Relaxed crystal structures

AuSbS (Pnma), relaxed in r2SCAN:
{"group": "Pnma", "cell": {"a": 12.349, "b": 4.266, "c": 6.001}, "sites": [["Au", "4c", 0.1626, 0.25, 0.0197], ["Sb", "4c", 0.0122, 0.25, 0.3379], ["S", "4c", 0.326, 0.25, 0.3054]]}
